Relaxed point defects in TiHf3B8O20 (P1)

Each is one defect in a periodic cell, named by the atoms that it adds and removes. Nearby atoms may have rearranged, and its site needn't be the most stable one. Unless it was free, the lattice is the bulk crystal's, which may come from another functional.

Ti in place of one B atom (B31Hf12O80Ti5, charge +1), loosely relaxed in r2SCAN:
128
Lattice="8.6868 6.8408 -0.0159 -8.7359 6.903 -0.0259 -0.0974 6.845 8.9087" pbc="T T T"
O -3.372 9.686 0.244
O 0.985 2.734 0.253
O 5.319 9.633 0.277
O 0.96 9.661 0.271
O 1.47 5.347 0.382
O -2.884 5.381 0.466
O 5.832 5.355 0.514
O 1.484 12.203 0.493
B -6.703 8.714 0.641
B -2.37 8.744 0.679
B 2.011 8.747 0.651
B 6.357 8.72 0.677
O -7.37 7.599 1.346
O -3.116 7.644 1.34
O 1.301 7.624 1.274
B 1.833 6.315 1.379
O 5.692 7.59 1.383
Hf -0.026 4.116 1.455
B 6.325 6.287 1.526
B -2.48 6.359 1.467
Hf -4.38 11.035 1.496
Hf 4.31 11.038 1.52
Hf -0.023 11.06 1.52
B 1.945 13.149 1.492
O -5.324 6.307 1.642
O -1.084 6.463 1.558
O -5.72 9.191 1.633
O -0.99 13.199 1.622
O -1.353 2.371 1.69
O -1.386 9.22 1.695
O 2.977 9.243 1.65
O 3.199 6.252 1.857
O 0.88 5.787 2.482
O -3.13 5.811 2.735
O 1.227 12.646 2.735
O -3.117 12.701 2.744
Ti -0.182 7.633 2.814
O -7.84 9.631 2.813
O 0.864 9.619 2.845
Ti -4.433 7.591 2.949
B -6.419 9.605 2.891
B 2.29 9.641 2.917
O 5.254 9.601 2.905
O -3.497 9.669 2.852
B -2.082 9.693 2.95
Ti -0.046 14.45 2.932
B 6.691 9.663 2.954
O -5.83 10.929 3.036
O -1.481 4.191 3.057
Ti 4.487 7.695 3.056
O -1.511 11.036 3.078
O 2.846 10.995 3.084
B -2.118 5.333 3.73
Ti 2.203 5.58 3.724
B 2.214 12.141 3.738
B -2.132 12.19 3.745
O -5.891 8.713 3.899
O 2.887 8.726 3.898
O -1.534 8.763 3.928
O -1.453 15.693 3.925
O -1.067 6.267 4.099
O -1.066 13.104 4.125
O 3.276 13.054 4.122
O 3.675 6.335 4.289
O 1.097 7.358 4.54
O -3.441 7.537 4.649
O 0.909 14.364 4.645
O -3.292 14.472 4.696
O 1.439 11.802 4.924
O 5.824 11.843 4.939
B 2.059 8.368 5.045
O -2.886 11.855 4.951
B -2.372 8.431 5.074
O -7.414 11.807 5.113
B 1.98 15.26 5.067
B -2.26 15.373 5.1
O 1.349 9.49 5.678
O -3.007 9.57 5.745
O 5.767 9.576 5.788
O 1.325 16.388 5.75
B 1.942 10.819 5.875
B -2.4 10.875 5.906
B 6.308 10.897 5.945
Hf -0.075 12.941 5.928
Hf 4.255 12.932 5.924
Hf -0.169 6.097 5.969
B -6.792 10.85 6.017
O -5.372 10.918 6.039
O -0.991 10.888 6.021
O 3.358 10.856 6
O -1.418 7.916 6.126
O 2.989 7.889 6.135
O 7.719 10.925 6.079
Hf -4.327 12.97 6.094
O 2.934 14.755 6.101
O -1.355 14.839 6.157
O 0.834 7.445 7.229
O -3.123 11.339 7.189
O 1.251 11.258 7.155
O 5.57 11.35 7.201
Hf -0.087 9.491 7.34
O 0.819 14.306 7.263
O 5.151 14.329 7.259
O -3.505 14.403 7.307
O 1.233 18.109 7.273
B -2.133 7.462 7.422
Hf -4.455 9.526 7.379
Hf 4.258 9.513 7.367
B -6.487 14.318 7.36
B 2.225 14.292 7.376
B -2.086 14.351 7.417
Hf -0.119 16.391 7.391
O -5.899 13 7.544
O -1.543 13.006 7.512
O 2.827 12.966 7.509
O 7.156 12.991 7.574
B 2.204 11.818 8.171
B -2.165 11.87 8.218
B 6.532 11.844 8.252
B -6.507 11.852 8.253
O -1.633 8.389 8.408
O -6.01 15.248 8.357
O -1.619 15.24 8.44
O 2.71 15.234 8.372
O 3.255 10.929 8.616
O -5.425 10.978 8.638
O -1.117 10.953 8.591
O -1.151 17.84 8.629

B in place of one O atom (B33Hf12O79Ti4, charge +1), loosely relaxed in r2SCAN:
128
Lattice="8.6868 6.8408 -0.0159 -8.7359 6.903 -0.0259 -0.0974 6.845 8.9087" pbc="T T T"
O -3.369 9.666 0.25
O 5.266 9.602 0.255
O 0.964 9.671 0.265
O 0.918 2.485 0.351
O -2.861 5.341 0.484
O 1.487 5.297 0.501
O 5.818 5.362 0.461
O 1.446 12.392 0.456
B -6.394 8.697 0.614
B -2.33 8.741 0.662
B 1.994 8.73 0.671
B 6.338 8.729 0.682
O -2.978 7.6 1.357
O 1.332 7.582 1.353
O 5.741 7.586 1.43
B -7.813 8.309 1.417
Hf -0.114 4.267 1.498
B 6.327 6.25 1.508
B -2.384 6.294 1.487
B 1.958 6.28 1.502
Hf 4.298 11.032 1.507
Hf -4.354 11.087 1.506
Hf -0.059 11.097 1.513
B 1.923 13.302 1.486
O -0.959 6.261 1.61
O 3.379 6.292 1.629
O -5.351 6.483 1.642
O -5.568 9.237 1.646
O -1.013 13.074 1.612
O -1.416 2.499 1.663
O -1.362 9.244 1.661
O 2.968 9.229 1.663
O -7.748 9.348 2.615
O -3.094 5.791 2.737
O 1.235 5.772 2.741
O -3.15 12.626 2.718
O 1.25 12.803 2.729
Ti 4.29 7.556 2.947
B -6.322 9.607 2.901
O -3.482 9.637 2.856
O 0.843 9.618 2.853
B -2.061 9.656 2.932
B 2.264 9.664 2.916
O 5.196 9.687 2.858
B 6.612 9.689 2.94
Ti -4.344 7.596 2.959
Ti -0.027 7.619 2.96
O -5.929 10.99 3.039
O 2.782 11.044 3.022
O -1.514 10.997 3.093
Ti -0.203 14.406 3.084
O -1.442 4.169 3.161
B 2.212 5.261 3.745
B -2.178 12.119 3.748
B 2.214 12.207 3.729
B -2.108 5.326 3.772
O -5.853 8.728 3.921
O -1.525 8.732 3.915
O 2.835 8.744 3.893
O 7.143 8.734 3.91
O -1.053 6.247 4.14
O 3.29 6.166 4.115
O 3.31 13.059 4.124
O -1.138 13.018 4.178
O 0.933 7.516 4.631
O -3.471 14.401 4.615
O -3.412 7.511 4.673
O 0.9 14.374 4.715
O -7.289 11.849 4.921
O -2.973 11.793 4.925
O 1.441 11.841 4.936
O 5.807 11.835 4.946
B 2.015 8.415 5.046
B -2.395 15.304 5.049
B -2.354 8.421 5.079
B 1.981 15.264 5.082
O 1.353 9.546 5.709
O 5.713 9.55 5.733
O 1.334 16.429 5.728
O -3.022 9.543 5.752
Hf -0.077 6.078 5.947
B -6.78 10.909 5.921
B -2.448 10.861 5.913
B 1.944 10.858 5.902
B 6.308 10.869 5.91
Hf -0.102 12.949 5.943
Hf 4.246 12.932 5.942
Hf -4.462 12.96 5.904
O -5.369 10.931 6.029
O -1.027 10.88 6.015
O 3.356 10.89 6.02
O 7.716 10.886 6.032
O -1.395 7.932 6.142
O 2.951 7.887 6.08
O -1.443 14.787 6.093
O 2.924 14.763 6.129
O 1.233 11.248 7.212
O -3.138 11.32 7.193
O 5.594 11.313 7.188
O -3.554 14.357 7.227
O 1.191 18.225 7.179
O 0.854 7.474 7.255
Hf -0.128 9.473 7.299
Hf 4.319 9.521 7.344
B -6.467 14.336 7.315
O 0.786 14.332 7.287
O 5.155 14.312 7.267
B -2.126 7.449 7.421
Hf -4.488 9.524 7.373
B -2.145 14.325 7.363
B 2.197 14.294 7.402
Hf -0.118 16.39 7.362
O -5.886 13.03 7.502
O -1.563 12.998 7.519
O 2.783 12.966 7.539
O 7.173 12.98 7.536
B 2.194 11.814 8.227
B 6.548 11.843 8.224
B -6.534 11.935 8.226
B -2.179 11.857 8.198
O -5.9 15.264 8.306
O -1.637 8.382 8.421
O -1.646 15.246 8.371
O 2.692 15.226 8.394
O 3.252 10.921 8.633
O -5.504 11.006 8.64
O -1.081 10.964 8.586
O -1.136 17.841 8.606

B in place of one O atom (B33Hf12O79Ti4, charge +3), loosely relaxed in r2SCAN:
128
Lattice="8.6868 6.8408 -0.0159 -8.7359 6.903 -0.0259 -0.0974 6.845 8.9087" pbc="T T T"
O 0.973 9.643 0.257
O 5.346 9.581 0.254
O -3.434 9.674 0.256
B 2.421 2.528 0.355
O 0.927 2.576 0.38
O -2.814 5.324 0.522
O 5.833 5.331 0.473
O 1.433 5.408 0.479
O 1.479 12.275 0.484
B 6.392 8.684 0.64
B -2.382 8.748 0.652
B 2.022 8.735 0.677
O -3.048 7.613 1.341
O 1.375 7.616 1.404
O 5.85 7.576 1.43
Hf -0.159 4.513 1.501
B 6.387 6.225 1.503
B -2.421 6.339 1.508
B 1.994 6.321 1.516
Hf -0.114 11.009 1.497
Hf 4.368 10.982 1.507
B 2.099 12.882 1.542
B 0.281 1.976 1.61
O -1.222 2.501 1.602
O 3.412 6.277 1.619
O -5.291 6.364 1.598
O -0.985 6.384 1.638
O -5.738 9.225 1.631
Hf -4.322 11.078 1.584
O -0.951 13.001 1.621
O -1.413 9.246 1.654
O 2.999 9.249 1.664
O 0.853 2.842 2.693
O 1.263 5.792 2.743
O -3.127 12.619 2.717
O 1.338 12.785 2.734
O -3.095 5.823 2.759
O 5.301 9.622 2.821
O -3.518 9.607 2.877
B -2.084 9.631 2.943
O 0.867 9.628 2.865
B -6.417 9.681 2.869
B 2.3 9.66 2.926
Ti 4.334 7.543 2.958
Ti -4.36 7.6 2.997
Ti 0.01 7.659 3
B 6.7 9.675 2.972
O -1.463 4.185 3.144
O -5.872 11.011 3.072
O -1.541 10.967 3.107
O 2.852 11.025 3.066
Ti -0.089 14.24 3.163
B -2.112 5.344 3.788
B 2.239 5.271 3.752
B -2.19 12.093 3.761
B 2.283 12.167 3.785
O -5.97 8.71 3.857
O -1.529 8.719 3.914
O 2.861 8.734 3.899
O -1.498 15.598 3.861
O -1.036 6.238 4.15
O 3.313 6.184 4.11
O 3.338 13.06 4.145
O -1.126 12.975 4.189
O 0.949 7.518 4.643
O -3.422 14.384 4.597
O -3.429 7.527 4.671
O 0.914 14.324 4.764
O -2.986 11.784 4.929
O 1.479 11.823 4.949
O -7.261 11.851 4.926
O 5.811 11.84 4.961
B -2.337 15.28 5.022
B -2.347 8.418 5.086
B 2.042 8.404 5.056
B 1.984 15.255 5.094
O 1.368 9.535 5.727
O 5.752 9.534 5.679
O 1.343 16.409 5.737
O -3.013 9.536 5.764
B 1.957 10.838 5.915
B -6.765 10.895 5.918
B -2.456 10.861 5.918
B 6.329 10.856 5.898
Hf -4.479 12.944 5.912
Hf -0.061 6.059 5.953
O -5.355 10.919 6.032
O -1.031 10.876 6.002
O 7.733 10.874 6.027
Hf -0.092 12.907 6.001
Hf 4.266 12.913 5.975
O -1.393 7.913 6.131
O 2.959 7.856 6.08
O 3.362 10.861 6.08
O 2.941 14.734 6.134
O -1.413 14.769 6.093
O -3.134 11.325 7.2
O 1.191 11.274 7.203
O 5.587 11.27 7.192
O -3.551 14.353 7.202
O 1.22 18.21 7.178
O 0.842 7.473 7.267
Hf 4.379 9.448 7.282
Hf -0.15 9.475 7.27
O 0.817 14.286 7.312
O 5.172 14.297 7.271
B -2.108 7.416 7.407
Hf -4.47 9.511 7.377
B -2.139 14.323 7.358
B 2.227 14.264 7.43
B -6.487 14.354 7.351
Hf -0.104 16.371 7.362
O 7.17 12.945 7.523
O -1.563 13.005 7.537
O 2.829 12.908 7.598
O -5.879 13.05 7.558
B 2.094 11.83 8.236
B 6.547 11.811 8.218
B -6.493 11.894 8.207
B -2.17 11.852 8.198
O -5.943 15.372 8.26
O -1.589 8.345 8.403
O 2.722 15.204 8.407
O -1.687 15.266 8.36
O -5.453 10.981 8.631
O -1.066 10.974 8.565
O -1.135 17.808 8.586
O 2.978 10.729 8.775

B in place of one O atom (B33Hf12O79Ti4, charge +5), loosely relaxed in r2SCAN:
128
Lattice="8.6868 6.8408 -0.0159 -8.7359 6.903 -0.0259 -0.0974 6.845 8.9087" pbc="T T T"
B 3.788 5.773 0.048
O 1.235 3.012 0.214
O 0.941 9.643 0.213
O 5.293 9.629 0.232
O 5.431 5.519 0.313
O -3.41 9.664 0.286
O -2.852 5.343 0.481
O 1.258 5.35 0.49
O 1.494 12.231 0.479
B -2.332 8.739 0.672
B 6.353 8.747 0.666
B -6.593 8.773 0.664
O 3.32 6.238 1.34
O -7.378 7.693 1.266
B 1.546 8.951 1.28
O -2.982 7.604 1.358
O 5.658 7.635 1.418
Hf -0.126 11.205 1.434
B -2.404 6.293 1.502
B 1.829 6.26 1.457
B 6.223 6.338 1.507
O 1.229 7.574 1.453
Hf 4.289 11.052 1.453
O -1.108 13.131 1.488
B 1.949 13.22 1.459
Hf -0.139 4.202 1.609
O -5.318 6.373 1.622
O -1.354 9.267 1.645
O -1.375 2.415 1.679
O -0.985 6.244 1.683
O -5.675 9.229 1.713
O 2.986 9.209 1.661
Hf -4.281 10.883 1.746
O 0.975 9.617 2.587
O 1.272 5.737 2.742
O -3.127 5.795 2.744
O -3.144 12.604 2.666
O 1.232 12.745 2.725
O -7.853 9.652 2.833
Ti -4.388 7.574 2.936
O -3.415 9.56 2.937
B -1.967 9.642 2.935
O 5.195 9.617 2.872
Ti -0.028 14.503 2.945
Ti -0.108 7.465 3.036
Ti 4.349 7.724 3.032
B 6.624 9.638 2.951
B -6.438 9.676 2.969
B 2.397 9.732 2.967
O -5.849 11.022 3.11
O -1.474 11.018 3.091
O 2.867 11.069 3.094
O -1.523 4.144 3.151
B -2.118 12.189 3.705
B -2.15 5.298 3.76
B 2.252 5.302 3.75
B 2.218 12.216 3.753
O -1.426 8.729 3.913
O 2.85 8.797 3.948
O -1.522 15.623 3.879
O 3.32 6.252 4.042
O -5.889 8.774 3.955
O -1.064 13.118 4.056
O 3.293 13.123 4.134
O -1.066 6.197 4.175
O -3.361 7.532 4.648
O -3.422 14.438 4.589
O 0.943 7.517 4.655
O 0.879 14.426 4.654
O 5.782 11.802 4.925
O -7.248 11.899 4.935
O -2.893 11.913 4.911
O 1.474 11.884 4.98
B -2.308 15.309 5.048
B -2.293 8.45 5.057
B 2.007 8.436 5.087
B 1.946 15.326 5.066
O 5.754 9.527 5.733
O -2.95 9.623 5.654
O 1.362 9.579 5.724
O 1.326 16.445 5.767
B -6.776 10.933 5.914
B -2.38 10.94 5.851
B 6.303 10.854 5.898
Hf -4.5 12.986 5.885
Hf -0.131 12.95 5.907
Hf 4.363 12.976 5.863
Hf -0.041 6.091 5.997
O -0.97 10.949 5.974
B 1.973 10.889 5.955
O -5.352 10.966 5.992
O 2.96 7.904 6.119
O -1.357 7.982 6.138
O 3.368 10.928 6.114
O 7.705 10.907 6.058
O -1.385 14.779 6.101
O 2.89 14.771 6.161
O 1.244 11.303 7.233
O 5.533 11.303 7.151
O -3.088 11.351 7.155
B 2.232 14.124 7.223
O -3.534 14.352 7.198
O 5.181 14.477 7.192
O 1.179 18.241 7.17
O 0.848 7.499 7.299
Hf -0.137 9.514 7.292
Hf 4.344 9.451 7.334
Hf -4.316 9.65 7.273
B -2.109 7.522 7.393
O 0.914 14.239 7.35
B -2.123 14.317 7.375
B -6.472 14.355 7.385
Hf -0.146 16.422 7.357
O -5.882 13.034 7.544
O -1.517 13.012 7.547
O 7.069 13.007 7.488
O 3.183 13.287 7.814
B 6.418 11.89 8.149
B -6.52 11.886 8.204
B -2.129 11.863 8.219
O -1.606 8.387 8.431
O -5.935 15.311 8.366
O -1.662 15.282 8.358
O -5.489 10.913 8.553
O -1.092 10.929 8.596
B 1.751 11.179 8.595
O -1.301 17.925 8.641
O 3.233 11.175 8.799

B in place of one O atom (B33Hf12O79Ti4, charge -1), loosely relaxed in r2SCAN:
128
Lattice="8.6868 6.8408 -0.0159 -8.7359 6.903 -0.0259 -0.0974 6.845 8.9087" pbc="T T T"
O 1.002 2.934 0.196
O 5.308 9.603 0.247
O 0.948 9.642 0.256
O -3.391 9.664 0.259
O 5.856 5.338 0.491
O -2.847 5.355 0.499
O 1.508 5.401 0.485
B -6.739 8.833 0.529
O 1.461 12.215 0.475
B -2.356 8.731 0.67
B 1.998 8.743 0.674
B 6.378 8.722 0.673
O -3.025 7.602 1.337
O 1.352 7.615 1.384
O 5.759 7.576 1.391
B -7.477 7.656 1.366
Hf -0.015 4.206 1.518
B -2.39 6.317 1.506
B 1.983 6.319 1.511
B 6.365 6.26 1.506
Hf 4.317 11.017 1.528
Hf -4.376 11.072 1.516
Hf -0.037 11.056 1.544
O -0.961 6.334 1.635
O 3.406 6.328 1.642
O -5.756 9.241 1.633
O -0.962 13.12 1.607
B 1.991 13.064 1.581
O -1.368 2.441 1.669
O -5.265 6.156 1.67
O -1.38 9.234 1.669
O 2.963 9.273 1.652
O 1.27 5.79 2.746
O -3.113 12.662 2.727
O -3.085 5.809 2.755
O -3.507 9.648 2.84
O -7.845 9.707 2.825
O 1.257 12.437 2.763
Ti -4.464 7.565 2.942
O 0.875 9.632 2.872
B 2.305 9.638 2.948
O 5.215 9.613 2.852
B -6.434 9.692 2.902
B -2.091 9.659 2.93
B 6.636 9.664 2.932
Ti -0.049 7.601 2.952
Ti 4.344 7.554 2.956
Ti -0.124 14.481 3.013
O -1.483 4.168 3.117
O -5.855 11.039 3.058
O -1.522 10.999 3.096
O 2.936 10.93 3.207
B 2.252 5.283 3.75
B -2.11 5.317 3.757
B -2.149 12.146 3.758
B 2.232 12.073 3.771
O -1.548 8.731 3.911
O 2.829 8.66 3.885
O -5.895 8.774 3.908
O 7.164 8.751 3.925
O -1.042 6.225 4.139
O 3.329 6.175 4.134
O 3.264 13.063 4.135
O -1.104 13.037 4.17
O -3.446 14.402 4.641
O -3.452 7.532 4.664
O 0.907 7.52 4.656
O 0.93 14.368 4.676
O -2.957 11.815 4.93
O 5.805 11.838 4.949
O -7.264 11.87 4.925
O 1.458 11.813 4.975
B -2.371 8.415 5.075
B 2.012 8.387 5.062
B -2.376 15.32 5.052
B 1.98 15.289 5.061
O 5.709 9.556 5.743
O 1.325 16.436 5.731
O 1.386 9.543 5.75
O -3.008 9.559 5.76
B -6.776 10.914 5.914
B -2.435 10.883 5.917
B 1.957 10.868 5.94
B 6.301 10.873 5.918
Hf -0.085 12.946 5.938
Hf -4.462 12.963 5.931
Hf 4.257 12.954 5.935
Hf -0.079 6.088 5.952
O -5.363 10.937 6.029
O -1.017 10.911 6.015
O 3.372 10.901 6.049
O 7.714 10.889 6.028
O 2.941 7.84 6.081
O -1.416 7.904 6.124
O -1.428 14.809 6.104
O 2.934 14.799 6.12
O -3.139 11.344 7.192
O 1.237 11.341 7.191
O 5.599 11.322 7.197
O -3.555 14.368 7.24
O 1.206 18.222 7.168
O 0.831 7.464 7.271
O 5.167 14.317 7.273
B -6.488 14.357 7.35
O 0.801 14.352 7.269
B -2.106 7.454 7.41
Hf -4.461 9.531 7.381
Hf -0.105 9.549 7.355
Hf 4.292 9.531 7.376
B -2.142 14.334 7.37
B 2.212 14.322 7.39
Hf -0.126 16.398 7.361
O -1.557 13.014 7.516
O 2.813 13.005 7.523
O 7.184 12.979 7.55
O -5.883 13.05 7.574
B 6.563 11.835 8.232
B -6.516 11.898 8.231
B -2.172 11.873 8.216
B 2.202 11.87 8.23
O -6.012 15.39 8.25
O -1.603 8.383 8.408
O 2.702 15.235 8.399
O -1.655 15.252 8.381
O -5.462 10.979 8.61
O -1.11 10.982 8.593
O 3.273 10.986 8.634
O -1.126 17.829 8.597

B in place of one O atom (B33Hf12O79Ti4, charge +2, atomic moments summing to 0.9 μB), loosely relaxed in r2SCAN:
128
Lattice="8.6868 6.8408 -0.0159 -8.7359 6.903 -0.0259 -0.0974 6.845 8.9087" pbc="T T T"
O 5.299 9.578 0.241
O 0.729 2.725 0.271
O 0.953 9.644 0.26
O -3.374 9.684 0.261
O 1.437 12.281 0.448
O 1.461 5.335 0.482
O -2.929 5.383 0.474
O 5.844 5.351 0.47
B 1.99 8.717 0.671
B 6.365 8.688 0.68
B -2.348 8.753 0.672
B -6.028 8.122 0.862
B 1.157 1.862 1.209
Hf -0.168 4.329 1.443
O -5.534 6.79 1.449
O -3.027 7.634 1.38
O 1.331 7.584 1.378
O 5.732 7.57 1.415
B -2.438 6.32 1.493
B 1.955 6.278 1.499
B 6.345 6.257 1.504
Hf 4.379 10.919 1.49
Hf -0.101 11.027 1.501
Hf -4.353 11.095 1.49
B 1.915 13.013 1.495
O -1.009 6.3 1.604
O 3.378 6.277 1.625
O -0.979 13.121 1.608
O -1.388 2.434 1.685
O -1.373 9.244 1.678
O 2.974 9.212 1.664
O -5.415 9.111 1.768
O -7.707 9.408 2.511
O -3.15 5.81 2.731
O 1.226 5.764 2.734
O -3.135 12.629 2.71
O 1.268 12.785 2.702
O 0.857 9.633 2.846
B -6.276 9.61 2.92
O 5.203 9.619 2.856
O -3.445 9.653 2.933
B 2.276 9.669 2.912
B 6.626 9.664 2.941
Ti 4.287 7.542 2.954
Ti -0.019 7.598 2.971
Ti -4.281 7.721 3.049
B -2.03 9.667 2.973
O -5.906 10.99 3.006
O 2.822 11.067 2.982
O -1.495 4.177 3.108
O -1.493 11.012 3.102
Ti -0.228 14.416 3.097
B 2.206 5.256 3.734
B -2.177 12.134 3.747
B 2.259 12.205 3.741
B -2.138 5.328 3.763
O -1.477 8.75 3.947
O 2.836 8.765 3.908
O 7.157 8.759 3.942
O -5.871 8.767 3.979
O -1.067 6.237 4.135
O 3.278 6.168 4.116
O 3.326 13.092 4.084
O -1.142 13.044 4.181
O 0.942 7.508 4.642
O -3.467 14.402 4.617
O -3.384 7.547 4.684
O 0.901 14.367 4.699
O -7.296 11.82 4.899
O -2.982 11.799 4.907
O 1.462 11.848 4.912
O 5.782 11.832 4.937
B -2.305 8.441 5.108
B 2.011 8.431 5.062
B -2.403 15.319 5.067
B 1.962 15.261 5.103
O 1.335 9.559 5.708
O 5.688 9.552 5.744
O 1.305 16.409 5.737
O -2.989 9.553 5.78
Hf -0.073 6.069 5.947
B -6.792 10.884 5.902
B -2.456 10.892 5.909
B 1.932 10.868 5.899
B 6.286 10.87 5.912
Hf 4.232 12.919 5.949
Hf -4.461 12.959 5.903
O -5.383 10.898 6.013
O -1.038 10.927 6.008
O 3.343 10.891 6.032
O 7.698 10.886 6.025
Hf -0.104 12.947 5.96
O -1.378 7.923 6.149
O 2.947 7.92 6.117
O 2.918 14.75 6.138
O -1.443 14.81 6.11
O 1.209 11.288 7.189
O 5.572 11.322 7.188
O -3.187 11.36 7.169
O -3.565 14.364 7.226
O 1.186 18.201 7.165
O 0.858 7.483 7.284
Hf -4.492 9.506 7.349
Hf -0.155 9.501 7.288
O 0.787 14.316 7.292
O 5.161 14.296 7.253
B -2.12 7.431 7.424
Hf 4.278 9.51 7.362
B -6.464 14.334 7.353
B -2.16 14.337 7.371
B 2.199 14.28 7.414
Hf -0.142 16.375 7.353
O -5.901 12.996 7.484
O -1.589 13.016 7.512
O 7.179 12.963 7.53
O 2.796 12.957 7.551
B 2.172 11.815 8.229
B 6.543 11.832 8.212
B -6.517 11.872 8.176
B -2.239 11.894 8.182
O -1.631 8.353 8.422
O -5.842 15.178 8.388
O -1.664 15.242 8.394
O 2.694 15.212 8.401
O -5.49 10.974 8.634
O -1.187 10.992 8.571
O -1.144 17.819 8.591
O 3.21 10.901 8.662

B in place of one O atom (B33Hf12O79Ti4, charge +4, atomic moments summing to 0.8 μB), loosely relaxed in r2SCAN:
128
Lattice="8.6868 6.8408 -0.0159 -8.7359 6.903 -0.0259 -0.0974 6.845 8.9087" pbc="T T T"
O 5.351 9.592 0.239
O 0.976 9.643 0.266
O -3.448 9.701 0.258
B 2.449 2.508 0.366
O 0.935 2.554 0.387
O 5.853 5.34 0.483
O 1.396 5.419 0.468
O 1.483 12.272 0.482
O -2.721 5.293 0.569
B 6.365 8.675 0.608
B -2.399 8.775 0.649
B 2.029 8.735 0.682
O -3.097 7.638 1.318
Hf -0.301 4.707 1.409
O 1.385 7.621 1.417
O 5.837 7.593 1.421
B 0.225 2.157 1.542
B 6.389 6.25 1.502
B 1.98 6.316 1.52
B -2.452 6.397 1.522
Hf -0.111 11.014 1.485
Hf 4.36 10.986 1.508
B 2.127 12.845 1.542
O -1.19 2.501 1.584
O -5.256 6.292 1.593
O 3.398 6.25 1.619
O -1.011 6.525 1.638
O -5.724 9.14 1.638
O -1.431 9.271 1.649
Hf -4.328 11.087 1.594
O -0.932 13.066 1.628
O 3.009 9.252 1.668
O 1.221 5.788 2.73
O -7.877 9.336 2.73
O -3.114 12.64 2.715
O 1.356 12.818 2.73
O -3.073 5.851 2.769
O 5.322 9.668 2.815
B -6.394 9.56 2.878
O -3.518 9.648 2.889
O 0.869 9.623 2.871
B -2.086 9.661 2.942
B 2.308 9.658 2.93
Ti 4.31 7.518 2.963
Ti -4.356 7.59 3.023
Ti 0.03 7.712 3.027
B 6.699 9.708 3.003
O -5.992 10.949 3.005
O -1.419 4.201 3.139
O -1.523 10.995 3.102
O 2.843 11.024 3.068
Ti -0.127 14.236 3.192
B 2.191 5.231 3.731
B -2.093 5.364 3.8
B -2.185 12.109 3.761
B 2.289 12.172 3.793
O -5.895 8.691 3.91
O -1.531 8.745 3.916
O 2.871 8.724 3.895
O -1.516 15.604 3.863
O 3.298 6.127 4.085
O -1.029 6.258 4.155
O -1.119 12.995 4.212
O 3.356 13.047 4.153
O 0.961 7.516 4.648
O -3.44 14.382 4.594
O -3.419 7.53 4.678
O 0.93 14.306 4.777
O -7.285 11.824 4.914
O -2.985 11.789 4.916
O 1.484 11.823 4.951
O 5.824 11.839 4.959
B -2.353 15.279 5.027
B -2.345 8.429 5.087
B 2.056 8.399 5.058
B 2.003 15.231 5.117
O 1.381 9.533 5.716
O 5.745 9.535 5.677
O 1.355 16.39 5.744
O -3.012 9.545 5.771
B 1.966 10.836 5.914
B -6.768 10.883 5.912
B -2.455 10.869 5.905
B 6.334 10.854 5.9
Hf -4.49 12.932 5.904
Hf -0.059 6.049 5.955
O -5.358 10.916 6.02
O -1.03 10.88 5.981
O 7.735 10.863 6.029
Hf -0.071 12.908 6.019
Hf 4.277 12.904 5.994
O 2.963 7.844 6.073
O -1.388 7.923 6.127
O 3.367 10.858 6.09
O -1.419 14.77 6.094
O 2.948 14.713 6.158
Hf -0.151 9.466 7.229
O -3.143 11.35 7.191
O 1.195 11.263 7.202
O 5.592 11.272 7.195
O -3.555 14.346 7.198
O 1.221 18.203 7.174
O 0.843 7.472 7.262
Hf 4.389 9.448 7.281
B -6.486 14.348 7.343
O 0.82 14.283 7.33
O 5.178 14.296 7.274
B -2.103 7.415 7.401
Hf -4.477 9.509 7.371
B -2.146 14.329 7.356
Hf -0.102 16.371 7.365
O 7.175 12.946 7.517
B 2.233 14.253 7.451
O 2.83 12.894 7.621
O -5.881 13.046 7.555
O -1.555 13.015 7.553
B 2.083 11.819 8.245
B 6.554 11.816 8.219
B -6.492 11.888 8.199
B -2.169 11.853 8.166
O -5.944 15.376 8.244
O -1.584 8.339 8.4
O 2.728 15.2 8.419
O -1.706 15.285 8.355
O -1.057 10.958 8.506
O -5.448 10.979 8.623
O -1.124 17.817 8.586
O 2.953 10.72 8.82
